Relaxed structures: Cmcm Pd3Te2(010) on R-3m LiPb(11-20)

4 cells of Pd3Te2(010) on 7 of LiPb(11-20), with [10-1] along [1-10-4]; the film is strained by +3.5% and −3.9% in the plane and +0.5% along its normal. The learned potential PET-MAD placed the film on the substrate, for up to three pairs of terminations. DFT then relaxed up to 6 Å on each side of the interface, with the rest of the substrate held and the rest of the film rigid, and the same atoms of each slab alone.

The interface (35 Li, 35 Pb, 48 Pd and 32 Te atoms), relaxed in r2SCAN+rVV10:
150
Lattice="-7.0613 -4.9863 0 10.5254 -9.9727 0 0 0 36" pbc="T T F"
Li 3.458 -14.948 6.513
Pb 1.704 -12.453 6.515
Pb 5.225 -12.453 6.515
Li -0.044 -9.962 6.513
Li 3.477 -9.962 6.513
Li 6.998 -9.962 6.513
Pb -1.798 -7.467 6.515
Pb 1.723 -7.467 6.515
Pb 5.244 -7.467 6.515
Li -3.546 -4.976 6.513
Li -0.025 -4.976 6.513
Li 3.496 -4.976 6.513
Pb -1.779 -2.481 6.515
Pb 1.742 -2.481 6.515
Li 3.471 -12.452 9.042
Li 6.992 -12.452 9.042
Pb -1.804 -9.959 8.957
Pb 1.717 -9.959 8.957
Pb 5.238 -9.959 8.957
Pb 8.759 -9.959 8.957
Li -3.552 -7.465 9.042
Li -0.031 -7.465 9.042
Li 3.49 -7.465 9.042
Li 7.011 -7.465 9.042
Pb -5.306 -4.973 8.957
Pb -1.785 -4.973 8.957
Pb 1.736 -4.973 8.957
Li -0.012 -2.479 9.042
Pb 1.713 -12.466 11.483
Pb 5.234 -12.466 11.483
Li -0.038 -9.973 11.483
Li 3.483 -9.973 11.483
Li 7.004 -9.973 11.483
Pb -1.789 -7.479 11.483
Pb 1.732 -7.479 11.483
Pb 5.253 -7.479 11.483
Li -3.54 -4.986 11.483
Li -0.019 -4.986 11.483
Li 3.502 -4.986 11.483
Pb -1.77 -2.493 11.483
Pb 1.751 -2.493 11.483
Li 0 0 11.483
Li 0.018 -7.605 13.796
Li -3.508 -7.497 13.847
Li 6.91 -12.492 13.909
Pb 5.102 -10.051 13.899
Pb 8.863 -10.085 13.852
Li 3.445 -7.567 13.937
Li 6.994 -7.627 13.945
Pb -5.3 -5.018 13.949
Li 0.066 -2.583 13.891
Pb -1.661 -4.976 14.017
Li 3.486 -12.55 14.137
Pb 1.692 -10.109 14.056
Pb 5.183 -5.098 14.101
Pb 1.792 -5.035 14.282
Li 7.032 -9.989 16.043
Pb -1.565 -7.392 16.157
Pb -2.01 -2.468 16.295
Pb 1.844 -2.459 16.31
Pb 1.771 -7.459 16.389
Li -3.517 -5.02 16.36
Li 3.516 -14.874 16.476
Pb 5.279 -7.743 16.463
Pb 1.553 -12.557 16.552
Pb 5.355 -12.379 16.769
Li 3.283 -10.111 16.798
Li -0.213 -9.98 16.782
Li -0.032 -4.638 17.358
Li 3.733 -4.64 17.668
Pd 8.499 -9.872 18.248
Pd -3.254 -6.899 18.222
Pd -0.173 -1.998 18.177
Pd 5.73 -10.073 18.332
Pd -0.072 -7.038 18.476
Pd 1.055 -10.954 18.797
Pd -3.926 -4.083 18.763
Pd 5.28 -6.444 18.863
Te 4.057 -14.488 19.336
Te 2.691 -6.932 19.439
Te 3.525 -10.65 19.591
Te 1.811 -3.192 19.566
Te -0.777 -9.225 19.809
Te 7.097 -8.222 19.817
Te -1.688 -5.368 19.756
Te -2.601 -1.979 19.792
Pd 2.53 -12.806 20.846
Pd 5.384 -12.338 20.779
Pd 4.578 -8.527 20.825
Pd 0.909 -5.429 20.817
Pd 3.784 -4.868 20.811
Pd 1.736 -9.044 20.894
Pd -4.101 -6.095 20.858
Pd 0.063 -1.606 20.952
Pd -1.636 -5.688 22.418
Pd -2.541 -1.94 22.449
Pd -0.783 -9.438 22.474
Pd 7.159 -8.291 22.482
Te -3.169 -7.906 22.827
Te -4.099 -4.148 22.812
Te 1.606 -11.004 22.897
Te 5.573 -10.444 22.853
Te 9.565 -9.77 22.856
Te 0.759 -7.24 22.878
Te 4.731 -6.675 22.873
Te -0.071 -3.521 22.907
Pd 4.029 -12.589 23.326
Pd 3.192 -8.855 23.345
Pd 2.333 -5.08 23.307
Pd -5.549 -6.353 23.357
Pd 1.514 -12.926 24.941
Pd 6.562 -12.236 24.943
Pd 0.648 -9.187 24.941
Pd 5.696 -8.496 24.943
Pd -3.098 -6.003 24.943
Pd -0.218 -5.447 24.941
Pd 4.83 -4.756 24.943
Pd -1.084 -1.707 24.941
Te 4.035 -12.571 25.986
Te 3.169 -8.831 25.986
Te -5.624 -6.338 25.986
Te 2.303 -5.091 25.986
Te -0.361 -11.333 26.15
Te 7.566 -10.087 26.15
Te -1.227 -7.594 26.15
Te -2.093 -3.854 26.15
Pd 2.118 -11.002 27.219
Pd 5.077 -10.395 27.221
Pd 10.045 -9.755 27.219
Pd -3.717 -7.902 27.221
Pd 1.252 -7.262 27.219
Pd 4.211 -6.655 27.221
Pd -4.583 -4.162 27.221
Pd 0.386 -3.522 27.219
Pd -0.364 -11.319 28.755
Pd 7.563 -10.072 28.755
Pd -1.23 -7.579 28.755
Pd -2.096 -3.839 28.755
Te 2.108 -12.934 29.325
Te 5.96 -12.198 29.318
Te 1.242 -9.195 29.325
Te 5.094 -8.459 29.318
Te -3.7 -5.966 29.318
Te 0.376 -5.455 29.325
Te 4.228 -4.719 29.318
Te -0.49 -1.715 29.325
Pd 3.596 -10.695 29.496
Pd 2.73 -6.955 29.496
Pd -6.064 -4.462 29.496
Pd 1.864 -3.215 29.496

The strained slab of Cmcm Pd3Te2(010) alone (48 Pd and 32 Te atoms), relaxed in r2SCAN+rVV10:
80
Lattice="-7.0613 -4.9863 0 10.5254 -9.9727 0 0 0 24" pbc="T T F"
Pd 1.084 -11.021 6.742
Pd 6.171 -10.387 6.733
Pd 9.009 -9.769 6.738
Pd -2.623 -7.891 6.738
Pd 0.216 -7.276 6.741
Pd 5.305 -6.648 6.736
Pd -3.489 -4.151 6.738
Pd -0.65 -3.537 6.739
Te 3.627 -10.702 7.199
Te 2.76 -6.962 7.199
Te -6.033 -4.468 7.2
Te 1.894 -3.221 7.198
Te -0.771 -9.456 7.604
Te 7.154 -8.211 7.609
Te -1.637 -5.714 7.608
Te -2.502 -1.974 7.608
Pd 2.653 -12.747 8.645
Pd 5.46 -12.393 8.642
Pd 1.784 -9.007 8.644
Pd 4.591 -8.655 8.642
Pd -4.199 -6.161 8.642
Pd 0.922 -5.266 8.644
Pd 3.73 -4.915 8.642
Pd 0.055 -1.527 8.644
Pd -0.774 -9.453 10.261
Pd 7.154 -8.207 10.264
Pd -1.64 -5.712 10.263
Pd -2.507 -1.972 10.263
Te 1.655 -10.988 10.632
Te 5.59 -10.411 10.63
Te 9.584 -9.742 10.632
Te -3.2 -7.919 10.63
Te 0.79 -7.247 10.632
Te 4.725 -6.672 10.63
Te -4.067 -4.179 10.63
Te -0.074 -3.509 10.632
Pd 4.057 -12.569 11.134
Pd 3.189 -8.829 11.134
Pd -5.602 -6.335 11.134
Pd 2.325 -5.089 11.134
Pd 1.532 -12.918 12.732
Pd 6.58 -12.227 12.734
Pd 0.666 -9.178 12.732
Pd 5.714 -8.488 12.734
Pd -3.08 -5.995 12.734
Pd -0.2 -5.438 12.732
Pd 4.848 -4.748 12.734
Pd -1.066 -1.699 12.732
Te 4.054 -12.562 13.776
Te 3.188 -8.822 13.776
Te -5.606 -6.329 13.776
Te 2.322 -5.082 13.776
Te -0.343 -11.325 13.941
Te 7.585 -10.078 13.941
Te -1.209 -7.585 13.941
Te -2.075 -3.845 13.941
Pd 2.136 -10.993 15.01
Pd 5.095 -10.387 15.012
Pd 10.063 -9.747 15.01
Pd -3.699 -7.894 15.012
Pd 1.27 -7.254 15.01
Pd 4.229 -6.647 15.012
Pd -4.565 -4.154 15.012
Pd 0.404 -3.514 15.01
Pd -0.346 -11.31 16.546
Pd 7.581 -10.063 16.546
Pd -1.212 -7.57 16.546
Pd -2.078 -3.83 16.546
Te 2.126 -12.926 17.116
Te 5.978 -12.19 17.109
Te 1.26 -9.186 17.116
Te 5.112 -8.45 17.109
Te -3.682 -5.957 17.109
Te 0.394 -5.446 17.116
Te 4.246 -4.71 17.109
Te -0.472 -1.707 17.116
Pd 3.614 -10.686 17.287
Pd 2.748 -6.947 17.287
Pd -6.045 -4.453 17.287
Pd 1.882 -3.207 17.287

The interface (35 Li, 35 Pb, 48 Pd and 32 Te atoms), relaxed in r2SCAN+rVV10:
150
Lattice="-7.0613 -4.9863 0 10.5254 -9.9727 0 0 0 36" pbc="T T F"
Li 3.458 -14.948 6.567
Pb 1.704 -12.453 6.569
Pb 5.225 -12.453 6.569
Li -0.044 -9.962 6.567
Li 3.477 -9.962 6.567
Li 6.998 -9.962 6.567
Pb -1.798 -7.467 6.569
Pb 1.723 -7.467 6.569
Pb 5.244 -7.467 6.569
Li -3.546 -4.976 6.567
Li -0.025 -4.976 6.567
Li 3.496 -4.976 6.567
Pb -1.779 -2.481 6.569
Pb 1.742 -2.481 6.569
Pb -1.804 -9.959 9.011
Pb 1.717 -9.959 9.011
Pb 5.238 -9.959 9.011
Pb 8.759 -9.959 9.011
Pb -5.306 -4.973 9.011
Pb -1.785 -4.973 9.011
Pb 1.736 -4.973 9.011
Li 3.471 -12.452 9.096
Li 6.992 -12.452 9.096
Li -3.552 -7.465 9.096
Li -0.031 -7.465 9.096
Li 3.49 -7.465 9.096
Li 7.011 -7.465 9.096
Li -0.012 -2.479 9.096
Pb 1.713 -12.466 11.537
Pb 5.234 -12.466 11.537
Li -0.038 -9.973 11.537
Li 3.483 -9.973 11.537
Li 7.004 -9.973 11.537
Pb -1.789 -7.479 11.537
Pb 1.732 -7.479 11.537
Pb 5.253 -7.479 11.537
Li -3.54 -4.986 11.537
Li -0.019 -4.986 11.537
Li 3.502 -4.986 11.537
Pb -1.77 -2.493 11.537
Pb 1.751 -2.493 11.537
Li 0 0 11.537
Li -3.526 -7.492 13.898
Li 3.457 -7.532 13.922
Li 7.085 -7.511 13.905
Li -0.02 -2.549 13.871
Li 3.461 -12.478 14.042
Pb 5.292 -9.973 14.027
Li 0.006 -7.53 13.967
Pb -5.352 -5.022 14.037
Li -3.5 -2.549 13.98
Pb -1.781 -9.976 14.083
Pb 1.724 -10.028 14.12
Pb -1.748 -5.011 14.09
Pb 1.735 -5.043 14.095
Pb 8.791 -10.013 14.235
Pb 5.357 -7.419 16.23
Pb 1.697 -2.586 16.25
Pb -1.797 -7.626 16.434
Pb 5.33 -12.464 16.459
Li 3.613 -9.958 16.532
Pb 1.808 -7.349 16.519
Li -3.604 -5.072 16.513
Pb -1.629 -2.601 16.487
Pb 1.607 -12.386 16.63
Li 3.541 -4.992 16.772
Li 7.105 -10.075 16.93
Li 3.499 -14.838 16.968
Li 0.348 -9.776 17.102
Li -0.31 -5.184 17.157
Pd 4.016 -6.889 18.625
Pd 3.182 -3.047 18.598
Pd 5.02 -10.698 18.744
Pd -4.792 -4.248 18.784
Te -1.563 -9.626 19.095
Te 2.666 -9.222 19.122
Te -2.479 -5.713 19.078
Te 1.664 -5.264 19.128
Te 6.469 -8.418 19.196
Te 0.776 -1.516 19.21
Te 3.445 -12.861 19.289
Te 7.368 -12.056 19.255
Pd 0.289 -7.642 19.34
Pd 0.911 -11.196 19.45
Pd -0.744 -3.728 19.533
Pd 8.884 -9.935 19.7
Pd -2.459 -7.768 21.057
Pd 2.655 -7.104 21.127
Pd 5.506 -6.569 21.137
Pd 3.547 -10.875 21.216
Pd 6.406 -10.256 21.239
Pd -3.268 -4.03 21.221
Pd 1.754 -3.346 21.181
Pd -6.167 -4.663 21.278
Te 0.105 -7.528 22.066
Te 0.99 -11.199 22.184
Te -0.719 -3.803 22.248
Te 8.916 -9.987 22.36
Te 4.493 -8.69 22.437
Te -4.214 -6.221 22.439
Te 3.677 -4.955 22.392
Te 5.407 -12.448 22.462
Pd 2.849 -12.761 23.449
Pd -0.855 -9.656 23.412
Pd 1.944 -9.016 23.408
Pd -1.645 -6.01 23.425
Pd 1.177 -5.429 23.385
Pd 0.317 -1.657 23.445
Pd 7.046 -8.341 23.45
Pd -2.544 -2.235 23.478
Pd 5.418 -12.485 25.059
Pd 4.552 -8.745 25.059
Pd -4.241 -6.252 25.059
Pd 3.686 -5.005 25.059
Te 3.885 -14.651 25.537
Te 3.019 -10.911 25.537
Te 6.952 -10.318 25.542
Te -1.841 -7.825 25.542
Te 2.153 -7.171 25.537
Te 6.086 -6.579 25.542
Te -2.707 -4.085 25.542
Te 1.287 -3.432 25.537
Pd 0.584 -9.365 25.936
Pd 8.512 -8.119 25.936
Pd -0.282 -5.625 25.936
Pd -1.148 -1.886 25.936
Pd 4.006 -12.656 27.534
Pd 6.821 -12.315 27.538
Pd 3.14 -8.917 27.534
Pd 5.955 -8.575 27.538
Pd -2.839 -6.082 27.538
Pd 2.274 -5.177 27.534
Pd 5.088 -4.836 27.538
Pd 1.408 -1.437 27.534
Te 0.591 -9.374 28.59
Te 8.519 -8.127 28.59
Te -0.275 -5.634 28.59
Te -1.141 -1.894 28.59
Te 4.993 -10.621 29.011
Te 4.127 -6.881 29.011
Te -4.667 -4.388 29.011
Te 3.261 -3.142 29.011
Pd 3.313 -14.672 29.461
Pd 2.447 -10.932 29.461
Pd 7.537 -10.306 29.471
Pd -1.256 -7.813 29.471
Pd 1.581 -7.192 29.461
Pd 6.671 -6.567 29.471
Pd -2.122 -4.074 29.471
Pd 0.715 -3.452 29.461

The strained slab of Cmcm Pd3Te2(010) alone (48 Pd and 32 Te atoms), relaxed in r2SCAN+rVV10:
80
Lattice="-7.0613 -4.9863 0 10.5254 -9.9727 0 0 0 24" pbc="T T F"
Pd 4.282 -6.944 6.733
Pd -4.77 -4.449 6.722
Pd 5.021 -10.678 6.788
Te 1.977 -5.54 6.763
Te 7.217 -12.123 6.911
Te 2.806 -9.236 6.931
Te 3.435 -12.903 7
Te 6.592 -8.424 6.983
Te -2.455 -5.888 6.958
Pd 3.226 -3.206 7.021
Te -1.282 -9.608 7.083
Te 0.733 -1.705 7.089
Pd 1.025 -11.148 7.539
Pd 8.948 -10.181 7.55
Pd -0.058 -7.064 7.618
Pd -0.334 -4.302 7.635
Pd 2.68 -7.284 8.93
Pd -3.233 -4.023 8.96
Pd 3.525 -11.005 9.095
Pd 6.463 -10.232 9.102
Pd 5.635 -6.574 9.111
Pd -6.189 -4.682 9.092
Pd -2.187 -8.006 9.184
Pd 1.636 -3.176 9.222
Te 1.031 -11.233 10.173
Te 8.948 -9.995 10.18
Te 0.279 -7.471 10.176
Te -0.809 -3.791 10.165
Te 5.456 -12.48 10.312
Te 4.531 -8.75 10.311
Te -4.103 -6.197 10.334
Te 3.566 -5.041 10.298
Pd -0.878 -9.647 11.342
Pd 2.895 -12.824 11.366
Pd 2.016 -9.091 11.379
Pd 7.085 -8.389 11.372
Pd -1.632 -6.032 11.399
Pd 1.101 -5.221 11.394
Pd -2.559 -2.166 11.374
Pd 0.325 -1.58 11.355
Pd 5.426 -12.48 12.974
Pd 4.56 -8.741 12.974
Pd -4.233 -6.247 12.974
Pd 3.694 -5.001 12.974
Te 3.893 -14.646 13.451
Te 3.028 -10.907 13.451
Te 6.961 -10.314 13.456
Te -1.833 -7.821 13.456
Te 2.162 -7.167 13.451
Te 6.095 -6.574 13.456
Te -2.699 -4.081 13.456
Te 1.295 -3.427 13.451
Pd 0.592 -9.361 13.851
Pd 8.52 -8.114 13.851
Pd -0.274 -5.621 13.851
Pd -1.14 -1.881 13.851
Pd 4.014 -12.652 15.449
Pd 3.148 -8.912 15.449
Pd 2.282 -5.172 15.449
Pd 1.416 -1.433 15.449
Pd 6.829 -12.311 15.453
Pd 5.963 -8.571 15.453
Pd -2.831 -6.078 15.453
Pd 5.097 -4.831 15.453
Te 0.6 -9.369 16.504
Te 8.527 -8.123 16.504
Te -0.266 -5.629 16.504
Te -1.132 -1.89 16.504
Te 5.001 -10.617 16.925
Te 4.135 -6.877 16.925
Te -4.658 -4.384 16.925
Te 3.269 -3.137 16.925
Pd 3.321 -14.667 17.376
Pd 2.455 -10.927 17.376
Pd 7.546 -10.302 17.386
Pd -1.248 -7.809 17.386
Pd 1.589 -7.188 17.376
Pd 6.68 -6.562 17.386
Pd -2.114 -4.069 17.386
Pd 0.723 -3.448 17.376
